Relaxed structures from a DFT study of the reaction PH2* → PH* + H* (decomposition of an adsorbed fragment; the group's H moves to a surface Ge atom that is two bonds from its site, and its P atom bonds to a surface Ge atom that is two bonds from its site) at the two atoms of one dimer (Ge-PH2 and Ge-H) on otherwise clean Si(001)-2×1, with its top layer of Ge

They can include metastable forms and reference structures, such as a clean host or a free molecule. Learned potentials proposed many of the starting structures, and made any amorphous part.

A slab (Ge16H35PSi96), relaxed in r2SCAN+rVV10 with the first 64 atoms held:
148
Lattice="15.3748 0 0 0 15.3748 0 0 0 25" pbc="T T F"
H 1.922 0.789 6
H 5.766 0.789 6
H 9.609 0.789 6
H 13.453 0.789 6
H 1.922 3.055 6
H 5.766 3.055 6
H 9.609 3.055 6
H 13.453 3.055 6
H 1.922 4.633 6
H 5.766 4.633 6
H 9.609 4.633 6
H 13.453 4.633 6
H 1.922 6.899 6
H 5.766 6.899 6
H 9.609 6.899 6
H 13.453 6.899 6
H 1.922 8.476 6
H 5.766 8.476 6
H 9.609 8.476 6
H 13.453 8.476 6
H 1.922 10.742 6
H 5.766 10.742 6
H 9.609 10.742 6
H 13.453 10.742 6
H 1.922 12.32 6
H 5.766 12.32 6
H 9.609 12.32 6
H 13.453 12.32 6
H 1.922 14.586 6
H 5.766 14.586 6
H 9.609 14.586 6
H 13.453 14.586 6
Si 1.922 1.922 6.968
Si 5.766 1.922 6.968
Si 9.609 1.922 6.968
Si 13.453 1.922 6.968
Si 1.922 5.766 6.968
Si 5.766 5.766 6.968
Si 9.609 5.766 6.968
Si 13.453 5.766 6.968
Si 1.922 9.609 6.968
Si 5.766 9.609 6.968
Si 9.609 9.609 6.968
Si 13.453 9.609 6.968
Si 1.922 13.453 6.968
Si 5.766 13.453 6.968
Si 9.609 13.453 6.968
Si 13.453 13.453 6.968
Si 0 1.922 8.327
Si 3.844 1.922 8.327
Si 7.687 1.922 8.327
Si 11.531 1.922 8.327
Si 0 5.766 8.327
Si 3.844 5.766 8.327
Si 7.687 5.766 8.327
Si 11.531 5.766 8.327
Si 0 9.609 8.327
Si 3.844 9.609 8.327
Si 7.687 9.609 8.327
Si 11.531 9.609 8.327
Si 0 13.453 8.327
Si 3.844 13.453 8.327
Si 7.687 13.453 8.327
Si 11.531 13.453 8.327
Si 3.859 0 9.686
Si 7.638 0 9.686
Si 11.542 0 9.687
Si 15.323 0 9.685
Si 3.892 3.842 9.682
Si 7.675 3.841 9.68
Si 11.581 3.842 9.684
Si 15.358 3.844 9.685
Si 3.857 7.688 9.685
Si 7.644 7.687 9.682
Si 11.553 7.687 9.68
Si 15.322 7.687 9.686
Si 3.891 11.532 9.682
Si 7.674 11.533 9.681
Si 11.581 11.532 9.684
Si 15.357 11.531 9.685
Si 1.899 0 10.964
Si 9.584 0.001 10.973
Si 1.943 3.844 10.963
Si 9.629 3.841 10.961
Si 1.898 7.688 10.965
Si 9.596 7.687 10.956
Si 1.943 11.531 10.963
Si 9.628 11.533 10.961
Si 5.744 -0.001 11.124
Si 13.428 0 11.121
Si 5.79 3.837 11.111
Si 13.475 3.847 11.124
Si 5.749 7.688 11.112
Si 13.43 7.686 11.127
Si 5.788 11.538 11.111
Si 13.474 11.527 11.124
Si 1.924 1.923 12.3
Si 9.615 1.926 12.309
Si 1.921 5.765 12.301
Si 9.651 5.762 12.278
Si 1.919 9.611 12.301
Si 9.648 9.612 12.278
Si 1.923 13.453 12.3
Si 9.616 13.45 12.308
Si 5.771 1.923 12.519
Si 13.456 1.922 12.517
Si 5.755 5.762 12.499
Si 13.44 5.762 12.526
Si 5.752 9.614 12.501
Si 13.437 9.61 12.527
Si 5.769 13.451 12.52
Si 13.455 13.452 12.515
Si 7.776 5.795 13.73
Si 7.773 9.58 13.733
Si 0.077 1.793 13.794
Si 7.764 1.786 13.804
Si 3.773 2.051 13.791
Si 11.465 2.051 13.802
Si 3.772 5.638 13.792
Si 11.436 5.677 13.797
Si 0.07 5.891 13.79
Si 0.067 9.478 13.791
Si 3.768 9.742 13.794
Si 11.433 9.691 13.797
Si 3.771 13.325 13.793
Si 11.465 13.326 13.801
Si 0.075 13.58 13.793
Si 7.764 13.588 13.803
Ge 2.911 0.002 14.603
Ge 10.604 0.001 14.607
Ge 0.939 3.845 14.606
Ge 8.684 3.8 14.635
Ge 2.909 7.689 14.601
Ge 0.932 11.527 14.604
Ge 8.689 11.576 14.626
Ge 8.439 7.686 15.037
Ge 10.933 7.683 14.992
Ge 0.529 -0.002 15.406
Ge 8.219 -0.001 15.412
Ge 3.328 3.844 15.406
Ge 11.062 3.859 15.406
Ge 0.528 7.685 15.402
Ge 3.317 11.534 15.407
Ge 11.062 11.514 15.401
H 11.42 7.688 16.451
H 6.256 8.009 16.787
P 7.526 7.497 17.178
H 7.989 8.771 17.607

A slab (Ge16H35PSi96), relaxed in r2SCAN+rVV10 with the first 64 atoms held:
148
Lattice="15.3748 0 0 0 15.3748 0 0 0 25" pbc="T T F"
H 1.922 0.789 6
H 5.766 0.789 6
H 9.609 0.789 6
H 13.453 0.789 6
H 1.922 3.055 6
H 5.766 3.055 6
H 9.609 3.055 6
H 13.453 3.055 6
H 1.922 4.633 6
H 5.766 4.633 6
H 9.609 4.633 6
H 13.453 4.633 6
H 1.922 6.899 6
H 5.766 6.899 6
H 9.609 6.899 6
H 13.453 6.899 6
H 1.922 8.476 6
H 5.766 8.476 6
H 9.609 8.476 6
H 13.453 8.476 6
H 1.922 10.742 6
H 5.766 10.742 6
H 9.609 10.742 6
H 13.453 10.742 6
H 1.922 12.32 6
H 5.766 12.32 6
H 9.609 12.32 6
H 13.453 12.32 6
H 1.922 14.586 6
H 5.766 14.586 6
H 9.609 14.586 6
H 13.453 14.586 6
Si 1.922 1.922 6.968
Si 5.766 1.922 6.968
Si 9.609 1.922 6.968
Si 13.453 1.922 6.968
Si 1.922 5.766 6.968
Si 5.766 5.766 6.968
Si 9.609 5.766 6.968
Si 13.453 5.766 6.968
Si 1.922 9.609 6.968
Si 5.766 9.609 6.968
Si 9.609 9.609 6.968
Si 13.453 9.609 6.968
Si 1.922 13.453 6.968
Si 5.766 13.453 6.968
Si 9.609 13.453 6.968
Si 13.453 13.453 6.968
Si 0 1.922 8.327
Si 3.844 1.922 8.327
Si 7.687 1.922 8.327
Si 11.531 1.922 8.327
Si 0 5.766 8.327
Si 3.844 5.766 8.327
Si 7.687 5.766 8.327
Si 11.531 5.766 8.327
Si 0 9.609 8.327
Si 3.844 9.609 8.327
Si 7.687 9.609 8.327
Si 11.531 9.609 8.327
Si 0 13.453 8.327
Si 3.844 13.453 8.327
Si 7.687 13.453 8.327
Si 11.531 13.453 8.327
Si 3.895 0 9.684
Si 7.677 0 9.686
Si 11.581 0 9.686
Si 15.359 0 9.687
Si 3.861 3.844 9.685
Si 7.639 3.843 9.685
Si 11.545 3.84 9.68
Si 15.327 3.843 9.683
Si 3.896 7.687 9.686
Si 7.665 7.687 9.68
Si 11.575 7.687 9.682
Si 15.361 7.687 9.686
Si 3.86 11.531 9.685
Si 7.638 11.532 9.685
Si 11.545 11.534 9.68
Si 15.327 11.532 9.683
Si 1.945 0 10.963
Si 9.635 -0.001 10.972
Si 1.901 3.844 10.963
Si 9.592 3.84 10.962
Si 1.946 7.688 10.966
Si 9.622 7.687 10.955
Si 1.901 11.531 10.964
Si 9.592 11.532 10.961
Si 5.79 0 11.12
Si 13.474 0 11.125
Si 5.744 3.848 11.123
Si 13.429 3.837 11.113
Si 5.788 7.688 11.125
Si 13.469 7.687 11.115
Si 5.743 11.528 11.122
Si 13.429 11.537 11.112
Si 1.92 1.922 12.3
Si 9.604 1.923 12.309
Si 1.924 5.765 12.302
Si 9.575 5.762 12.276
Si 1.922 9.611 12.303
Si 9.572 9.611 12.279
Si 9.604 13.448 12.306
Si 1.92 13.453 12.3
Si 5.763 1.922 12.514
Si 13.449 1.924 12.522
Si 5.78 5.764 12.525
Si 13.463 5.76 12.504
Si 5.778 9.612 12.523
Si 13.462 9.614 12.503
Si 5.763 13.453 12.515
Si 13.449 13.451 12.521
Si 11.442 5.797 13.74
Si 11.441 9.578 13.74
Si 3.768 1.794 13.792
Si 11.454 1.788 13.807
Si 0.073 2.051 13.793
Si 7.752 2.05 13.8
Si 0.075 5.632 13.795
Si 7.787 5.68 13.788
Si 3.776 5.896 13.792
Si 3.776 9.482 13.791
Si 0.073 9.74 13.794
Si 7.782 9.697 13.789
Si 0.072 13.322 13.794
Si 7.754 13.325 13.798
Si 3.768 13.582 13.793
Si 11.452 13.589 13.805
Ge 0.935 -0.001 14.602
Ge 8.614 0.001 14.608
Ge 2.911 3.847 14.604
Ge 10.525 3.8 14.632
Ge 0.93 7.686 14.601
Ge 2.91 11.53 14.603
Ge 10.528 11.577 14.631
Ge 8.272 7.688 14.997
Ge 10.767 7.688 15.035
Ge 3.317 0.001 15.406
Ge 10.998 0 15.414
Ge 0.527 3.841 15.409
Ge 8.15 3.862 15.402
Ge 3.312 7.689 15.401
Ge 0.526 11.532 15.409
Ge 8.153 11.515 15.399
H 11.375 7.689 16.445
H 6.152 7.5 16.813
P 7.521 7.544 17.206
H 7.499 8.957 17.385

A slab (Ge16H37PSi96), relaxed in r2SCAN+rVV10 with the first 64 atoms held:
150
Lattice="15.3748 0 0 0 15.3748 0 0 0 25" pbc="T T F"
H 1.922 0.789 6
H 5.766 0.789 6
H 9.609 0.789 6
H 13.453 0.789 6
H 1.922 3.055 6
H 5.766 3.055 6
H 9.609 3.055 6
H 13.453 3.055 6
H 1.922 4.633 6
H 5.766 4.633 6
H 9.609 4.633 6
H 13.453 4.633 6
H 1.922 6.899 6
H 5.766 6.899 6
H 9.609 6.899 6
H 13.453 6.899 6
H 1.922 8.476 6
H 5.766 8.476 6
H 9.609 8.476 6
H 13.453 8.476 6
H 1.922 10.742 6
H 5.766 10.742 6
H 9.609 10.742 6
H 13.453 10.742 6
H 1.922 12.32 6
H 5.766 12.32 6
H 9.609 12.32 6
H 13.453 12.32 6
H 1.922 14.586 6
H 5.766 14.586 6
H 9.609 14.586 6
H 13.453 14.586 6
Si 1.922 1.922 6.968
Si 5.766 1.922 6.968
Si 9.609 1.922 6.968
Si 13.453 1.922 6.968
Si 1.922 5.766 6.968
Si 5.766 5.766 6.968
Si 9.609 5.766 6.968
Si 13.453 5.766 6.968
Si 1.922 9.609 6.968
Si 5.766 9.609 6.968
Si 9.609 9.609 6.968
Si 13.453 9.609 6.968
Si 1.922 13.453 6.968
Si 5.766 13.453 6.968
Si 9.609 13.453 6.968
Si 13.453 13.453 6.968
Si 0 1.922 8.327
Si 3.844 1.922 8.327
Si 7.687 1.922 8.327
Si 11.531 1.922 8.327
Si 0 5.766 8.327
Si 3.844 5.766 8.327
Si 7.687 5.766 8.327
Si 11.531 5.766 8.327
Si 0 9.609 8.327
Si 3.844 9.609 8.327
Si 7.687 9.609 8.327
Si 11.531 9.609 8.327
Si 0 13.453 8.327
Si 3.844 13.453 8.327
Si 7.687 13.453 8.327
Si 11.531 13.453 8.327
Si 15.34 -0.001 9.693
Si 3.865 3.847 9.698
Si 7.646 3.847 9.695
Si 15.318 3.844 9.688
Si 11.53 3.852 9.699
Si 3.884 7.679 9.672
Si 7.671 7.682 9.67
Si 11.598 7.67 9.665
Si 15.363 7.685 9.685
Si 3.858 11.539 9.679
Si 7.646 11.536 9.675
Si 11.575 11.549 9.661
Si 15.335 11.535 9.681
Si 3.887 15.371 9.69
Si 7.668 15.372 9.688
Si 11.552 15.366 9.707
Si 9.645 7.64 10.912
Si 9.62 11.578 10.912
Si 1.931 0 10.964
Si 1.896 3.842 10.966
Si 9.576 3.871 11.01
Si 1.946 7.686 10.966
Si 1.906 11.531 10.966
Si 9.594 15.356 11.011
Si 13.421 3.841 11.129
Si 5.76 3.852 11.144
Si 5.777 7.665 11.09
Si 13.479 7.679 11.117
Si 5.746 11.547 11.101
Si 13.445 11.547 11.114
Si 5.789 15.365 11.127
Si 13.452 15.372 11.142
Si 9.746 9.609 12.095
Si 1.913 1.92 12.304
Si 9.631 1.924 12.305
Si 1.911 5.764 12.303
Si 1.953 9.608 12.303
Si 1.908 13.454 12.301
Si 9.568 5.807 12.358
Si 5.753 9.603 12.432
Si 9.588 13.422 12.364
Si 5.754 1.913 12.52
Si 13.424 1.922 12.538
Si 13.438 5.767 12.528
Si 13.499 9.615 12.484
Si 5.761 13.443 12.544
Si 13.418 13.45 12.547
Si 5.77 5.783 12.553
Si 7.879 9.595 13.402
Si 11.475 9.62 13.681
Si 3.759 1.789 13.8
Si 11.42 1.843 13.821
Si 7.77 1.95 13.768
Si 0.06 2.047 13.794
Si 0.064 5.633 13.801
Si 11.422 5.779 13.793
Si 3.758 5.897 13.795
Si 3.808 9.479 13.798
Si 0.1 9.736 13.784
Si 0.06 13.318 13.797
Si 11.406 13.515 13.841
Si 3.753 13.585 13.793
Si 7.747 5.844 13.9
Si 7.723 13.324 13.909
Ge 2.902 3.844 14.608
Ge 0.939 7.683 14.606
Ge 2.92 11.524 14.602
Ge 0.92 15.371 14.607
Ge 8.727 15.343 14.698
Ge 10.882 3.825 15.042
Ge 10.864 7.75 15.011
Ge 8.375 7.941 15.015
Ge 8.4 11.242 15.01
Ge 10.882 11.498 15.005
Ge 8.389 3.857 15.083
Ge 11.1 -0.001 15.409
Ge 0.521 3.837 15.408
Ge 3.325 7.688 15.41
Ge 0.538 11.523 15.406
Ge 3.304 15.372 15.413
H 6.368 9.599 16.251
H 11.43 7.82 16.437
H 11.418 11.398 16.441
H 7.828 3.769 16.51
H 11.418 3.846 16.48
P 7.722 9.599 16.71

A slab (Ge16H35PSi96), relaxed in r2SCAN+rVV10 with the first 64 atoms held:
148
Lattice="15.3748 0 0 0 15.3748 0 0 0 25" pbc="T T F"
H 1.922 0.789 6
H 5.766 0.789 6
H 9.609 0.789 6
H 13.453 0.789 6
H 1.922 3.055 6
H 5.766 3.055 6
H 9.609 3.055 6
H 13.453 3.055 6
H 1.922 4.633 6
H 5.766 4.633 6
H 9.609 4.633 6
H 13.453 4.633 6
H 1.922 6.899 6
H 5.766 6.899 6
H 9.609 6.899 6
H 13.453 6.899 6
H 1.922 8.476 6
H 5.766 8.476 6
H 9.609 8.476 6
H 13.453 8.476 6
H 1.922 10.742 6
H 5.766 10.742 6
H 9.609 10.742 6
H 13.453 10.742 6
H 1.922 12.32 6
H 5.766 12.32 6
H 9.609 12.32 6
H 13.453 12.32 6
H 1.922 14.586 6
H 5.766 14.586 6
H 9.609 14.586 6
H 13.453 14.586 6
Si 1.922 1.922 6.968
Si 5.766 1.922 6.968
Si 9.609 1.922 6.968
Si 13.453 1.922 6.968
Si 1.922 5.766 6.968
Si 5.766 5.766 6.968
Si 9.609 5.766 6.968
Si 13.453 5.766 6.968
Si 1.922 9.609 6.968
Si 5.766 9.609 6.968
Si 9.609 9.609 6.968
Si 13.453 9.609 6.968
Si 1.922 13.453 6.968
Si 5.766 13.453 6.968
Si 9.609 13.453 6.968
Si 13.453 13.453 6.968
Si 0 1.922 8.327
Si 3.844 1.922 8.327
Si 7.687 1.922 8.327
Si 11.531 1.922 8.327
Si 0 5.766 8.327
Si 3.844 5.766 8.327
Si 7.687 5.766 8.327
Si 11.531 5.766 8.327
Si 0 9.609 8.327
Si 3.844 9.609 8.327
Si 7.687 9.609 8.327
Si 11.531 9.609 8.327
Si 0 13.453 8.327
Si 3.844 13.453 8.327
Si 7.687 13.453 8.327
Si 11.531 13.453 8.327
Si 15.343 -0.001 9.691
Si 3.866 3.847 9.698
Si 7.647 3.847 9.697
Si 15.319 3.844 9.687
Si 11.529 3.851 9.699
Si 3.881 7.679 9.67
Si 7.669 7.682 9.668
Si 11.596 7.67 9.666
Si 15.363 7.685 9.683
Si 3.859 11.539 9.678
Si 7.648 11.536 9.677
Si 11.575 11.55 9.662
Si 15.335 11.535 9.681
Si 3.887 15.37 9.688
Si 7.671 15.372 9.691
Si 11.549 15.366 9.71
Si 9.64 7.638 10.913
Si 9.622 11.577 10.917
Si 1.933 0 10.963
Si 1.897 3.842 10.965
Si 9.578 3.872 11.014
Si 1.945 7.686 10.965
Si 1.907 11.531 10.966
Si 9.595 15.353 11.023
Si 13.455 -0.001 11.138
Si 13.422 3.843 11.127
Si 5.76 3.853 11.145
Si 5.772 7.664 11.084
Si 13.48 7.681 11.114
Si 5.747 11.547 11.101
Si 13.446 11.547 11.112
Si 5.788 15.364 11.124
Si 9.743 9.608 12.096
Si 1.914 1.92 12.302
Si 9.628 1.931 12.316
Si 1.91 5.765 12.302
Si 1.952 9.609 12.302
Si 1.91 13.454 12.3
Si 9.564 5.803 12.364
Si 5.749 9.599 12.428
Si 9.586 13.41 12.381
Si 5.751 1.91 12.518
Si 13.432 1.924 12.534
Si 13.441 5.77 12.523
Si 13.5 9.615 12.482
Si 5.76 13.445 12.543
Si 13.427 13.451 12.542
Si 5.767 5.786 12.551
Si 7.872 9.59 13.397
Si 11.48 9.627 13.679
Si 3.759 1.789 13.799
Si 11.435 1.844 13.819
Si 7.761 1.949 13.772
Si 0.064 2.048 13.793
Si 0.065 5.634 13.799
Si 11.43 5.788 13.787
Si 3.756 5.898 13.794
Si 3.807 9.477 13.796
Si 0.1 9.737 13.783
Si 0.064 13.318 13.797
Si 11.425 13.523 13.841
Si 3.754 13.585 13.792
Si 7.74 5.85 13.901
Si 7.714 13.318 13.918
Ge 2.902 3.844 14.607
Ge 0.94 7.683 14.604
Ge 2.921 11.524 14.6
Ge 0.924 15.371 14.606
Ge 8.718 15.34 14.694
Ge 10.875 3.831 15.025
Ge 10.865 7.757 15.008
Ge 8.375 7.943 15.015
Ge 8.389 11.235 15.011
Ge 10.878 11.504 15.002
Ge 8.375 3.862 15.083
Ge 11.091 0.004 15.394
Ge 0.521 3.838 15.408
Ge 3.324 7.688 15.409
Ge 0.538 11.522 15.406
Ge 3.306 15.372 15.413
H 6.36 9.588 16.243
H 11.429 7.818 16.435
H 7.816 3.774 16.51
P 7.712 9.594 16.709

A slab (Ge16H35PSi96), relaxed in r2SCAN+rVV10 with the first 64 atoms held:
148
Lattice="15.3748 0 0 0 15.3748 0 0 0 25" pbc="T T F"
H 1.922 0.789 6
H 5.766 0.789 6
H 9.609 0.789 6
H 13.453 0.789 6
H 1.922 3.055 6
H 5.766 3.055 6
H 9.609 3.055 6
H 13.453 3.055 6
H 1.922 4.633 6
H 5.766 4.633 6
H 9.609 4.633 6
H 13.453 4.633 6
H 1.922 6.899 6
H 5.766 6.899 6
H 9.609 6.899 6
H 13.453 6.899 6
H 1.922 8.476 6
H 5.766 8.476 6
H 9.609 8.476 6
H 13.453 8.476 6
H 1.922 10.742 6
H 5.766 10.742 6
H 9.609 10.742 6
H 13.453 10.742 6
H 1.922 12.32 6
H 5.766 12.32 6
H 9.609 12.32 6
H 13.453 12.32 6
H 1.922 14.586 6
H 5.766 14.586 6
H 9.609 14.586 6
H 13.453 14.586 6
Si 1.922 1.922 6.968
Si 5.766 1.922 6.968
Si 9.609 1.922 6.968
Si 13.453 1.922 6.968
Si 1.922 5.766 6.968
Si 5.766 5.766 6.968
Si 9.609 5.766 6.968
Si 13.453 5.766 6.968
Si 1.922 9.609 6.968
Si 5.766 9.609 6.968
Si 9.609 9.609 6.968
Si 13.453 9.609 6.968
Si 1.922 13.453 6.968
Si 5.766 13.453 6.968
Si 9.609 13.453 6.968
Si 13.453 13.453 6.968
Si 0 1.922 8.327
Si 3.844 1.922 8.327
Si 7.687 1.922 8.327
Si 11.531 1.922 8.327
Si 0 5.766 8.327
Si 3.844 5.766 8.327
Si 7.687 5.766 8.327
Si 11.531 5.766 8.327
Si 0 9.609 8.327
Si 3.844 9.609 8.327
Si 7.687 9.609 8.327
Si 11.531 9.609 8.327
Si 0 13.453 8.327
Si 3.844 13.453 8.327
Si 7.687 13.453 8.327
Si 11.531 13.453 8.327
Si 3.891 0.003 9.692
Si 7.669 0 9.691
Si 11.554 0.007 9.706
Si 15.344 0.001 9.692
Si 3.855 3.836 9.676
Si 7.645 3.839 9.674
Si 11.574 3.826 9.662
Si 15.333 3.84 9.682
Si 3.888 7.696 9.673
Si 7.672 7.693 9.671
Si 11.603 7.704 9.662
Si 15.368 7.69 9.684
Si 3.865 11.528 9.697
Si 7.639 11.529 9.697
Si 11.523 11.524 9.701
Si 15.319 11.531 9.686
Si 9.618 3.794 10.912
Si 9.651 7.732 10.908
Si 1.934 0 10.964
Si 9.599 0.017 11.014
Si 1.905 3.844 10.966
Si 1.949 7.69 10.966
Si 1.897 11.533 10.965
Si 9.568 11.506 11.014
Si 5.792 0.003 11.136
Si 13.455 0.007 11.139
Si 5.742 3.826 11.096
Si 13.443 3.828 11.116
Si 5.778 7.715 11.095
Si 13.483 7.692 11.113
Si 5.753 11.522 11.148
Si 13.419 11.534 11.123
Si 9.743 5.765 12.094
Si 1.906 1.921 12.302
Si 1.952 5.767 12.303
Si 1.914 9.612 12.303
Si 9.593 13.448 12.329
Si 1.913 13.455 12.303
Si 9.583 1.951 12.363
Si 5.749 5.77 12.427
Si 9.538 9.569 12.359
Si 5.758 1.933 12.54
Si 13.415 1.926 12.548
Si 13.497 5.762 12.488
Si 13.452 9.609 12.517
Si 5.763 13.456 12.534
Si 13.437 13.451 12.53
Si 5.784 9.596 12.562
Si 7.871 5.784 13.397
Si 11.471 5.759 13.683
Si 3.752 1.792 13.793
Si 11.401 1.856 13.837
Si 0.058 2.056 13.797
Si 0.1 5.637 13.786
Si 3.807 5.897 13.797
Si 3.763 9.481 13.793
Si 11.438 9.56 13.779
Si 0.07 9.739 13.802
Si 0.065 13.326 13.797
Si 7.752 13.331 13.827
Si 3.759 13.585 13.799
Si 11.444 13.585 13.824
Si 7.716 2.047 13.902
Si 7.749 9.619 13.931
Ge 0.922 0.005 14.607
Ge 2.919 3.852 14.602
Ge 0.945 7.689 14.605
Ge 2.905 11.531 14.609
Ge 10.528 11.564 14.653
Ge 8.656 15.367 14.68
Ge 10.876 3.876 15.003
Ge 8.393 4.136 15.006
Ge 8.323 7.463 14.997
Ge 10.814 7.616 15.016
Ge 3.305 0.003 15.413
Ge 11.037 0.021 15.424
Ge 0.536 3.85 15.408
Ge 3.329 7.69 15.409
Ge 0.523 11.534 15.412
Ge 8.162 11.518 15.443
H 6.361 5.77 16.258
H 11.414 3.974 16.439
H 11.404 7.584 16.432
P 7.72 5.785 16.701

A slab (Ge16H35PSi96), relaxed in r2SCAN+rVV10 with the first 64 atoms held:
148
Lattice="15.3748 0 0 0 15.3748 0 0 0 25" pbc="T T F"
H 1.922 0.789 6
H 5.766 0.789 6
H 9.609 0.789 6
H 13.453 0.789 6
H 1.922 3.055 6
H 5.766 3.055 6
H 9.609 3.055 6
H 13.453 3.055 6
H 1.922 4.633 6
H 5.766 4.633 6
H 9.609 4.633 6
H 13.453 4.633 6
H 1.922 6.899 6
H 5.766 6.899 6
H 9.609 6.899 6
H 13.453 6.899 6
H 1.922 8.476 6
H 5.766 8.476 6
H 9.609 8.476 6
H 13.453 8.476 6
H 1.922 10.742 6
H 5.766 10.742 6
H 9.609 10.742 6
H 13.453 10.742 6
H 1.922 12.32 6
H 5.766 12.32 6
H 9.609 12.32 6
H 13.453 12.32 6
H 1.922 14.586 6
H 5.766 14.586 6
H 9.609 14.586 6
H 13.453 14.586 6
Si 1.922 1.922 6.968
Si 5.766 1.922 6.968
Si 9.609 1.922 6.968
Si 13.453 1.922 6.968
Si 1.922 5.766 6.968
Si 5.766 5.766 6.968
Si 9.609 5.766 6.968
Si 13.453 5.766 6.968
Si 1.922 9.609 6.968
Si 5.766 9.609 6.968
Si 9.609 9.609 6.968
Si 13.453 9.609 6.968
Si 1.922 13.453 6.968
Si 5.766 13.453 6.968
Si 9.609 13.453 6.968
Si 13.453 13.453 6.968
Si 0 1.922 8.327
Si 3.844 1.922 8.327
Si 7.687 1.922 8.327
Si 11.531 1.922 8.327
Si 0 5.766 8.327
Si 3.844 5.766 8.327
Si 7.687 5.766 8.327
Si 11.531 5.766 8.327
Si 0 9.609 8.327
Si 3.844 9.609 8.327
Si 7.687 9.609 8.327
Si 11.531 9.609 8.327
Si 0 13.453 8.327
Si 3.844 13.453 8.327
Si 7.687 13.453 8.327
Si 11.531 13.453 8.327
Si 3.899 0 9.687
Si 11.579 -0.001 9.69
Si 15.358 0.001 9.689
Si 3.85 3.839 9.677
Si 7.65 3.848 9.695
Si 15.326 3.839 9.677
Si 11.534 3.85 9.696
Si 3.889 7.687 9.681
Si 7.663 7.687 9.674
Si 11.572 7.686 9.686
Si 15.357 7.687 9.681
Si 3.857 11.534 9.677
Si 7.648 11.53 9.688
Si 11.546 11.529 9.683
Si 15.336 11.536 9.674
Si 7.681 15.371 9.688
Si 1.947 0.002 10.964
Si 9.633 0.009 10.98
Si 1.896 3.838 10.961
Si 9.586 3.863 11.016
Si 1.94 7.686 10.96
Si 9.61 7.67 10.96
Si 1.904 11.535 10.961
Si 9.597 11.525 10.983
Si 5.797 0 11.123
Si 13.474 0.012 11.129
Si 5.733 3.819 11.097
Si 13.437 3.824 11.104
Si 5.786 7.68 11.111
Si 13.47 7.681 11.114
Si 5.74 11.546 11.104
Si 13.444 11.554 11.095
Si 1.922 1.921 12.307
Si 9.631 1.923 12.321
Si 1.92 5.763 12.293
Si 1.927 9.61 12.291
Si 9.601 9.573 12.295
Si 9.611 13.448 12.319
Si 1.926 13.454 12.299
Si 9.611 5.817 12.367
Si 5.783 1.917 12.522
Si 13.428 1.925 12.538
Si 5.749 5.734 12.476
Si 13.466 5.743 12.486
Si 5.751 9.624 12.477
Si 13.492 9.634 12.467
Si 5.773 13.453 12.521
Si 13.459 13.458 12.516
Si 11.491 9.623 13.714
Si 3.78 1.791 13.791
Si 11.426 1.877 13.815
Si 0.064 2.054 13.792
Si 7.779 2.061 13.805
Si 7.704 5.525 13.793
Si 0.073 5.625 13.785
Si 11.485 5.719 13.773
Si 3.771 5.881 13.773
Si 3.774 9.484 13.779
Si 0.085 9.744 13.787
Si 7.739 9.767 13.758
Si 0.08 13.329 13.791
Si 7.766 13.333 13.813
Si 3.775 13.585 13.793
Si 11.474 13.626 13.813
Ge 0.935 0.008 14.602
Ge 8.649 0.013 14.611
Ge 2.911 3.836 14.602
Ge 0.935 7.68 14.586
Ge 2.914 11.534 14.598
Ge 10.564 11.615 14.633
Ge 8.082 7.646 14.717
Ge 10.799 3.823 15.057
Ge 11.465 7.694 15.107
Ge 3.318 0.002 15.405
Ge 11.029 0.049 15.395
Ge 0.527 3.842 15.408
Ge 8.256 3.814 15.446
Ge 3.328 7.681 15.385
Ge 0.53 11.534 15.405
Ge 8.184 11.52 15.422
H 12.65 7.766 16.091
H 11.503 3.857 16.429
P 9.545 7.714 16.481
H 9.545 6.298 16.662
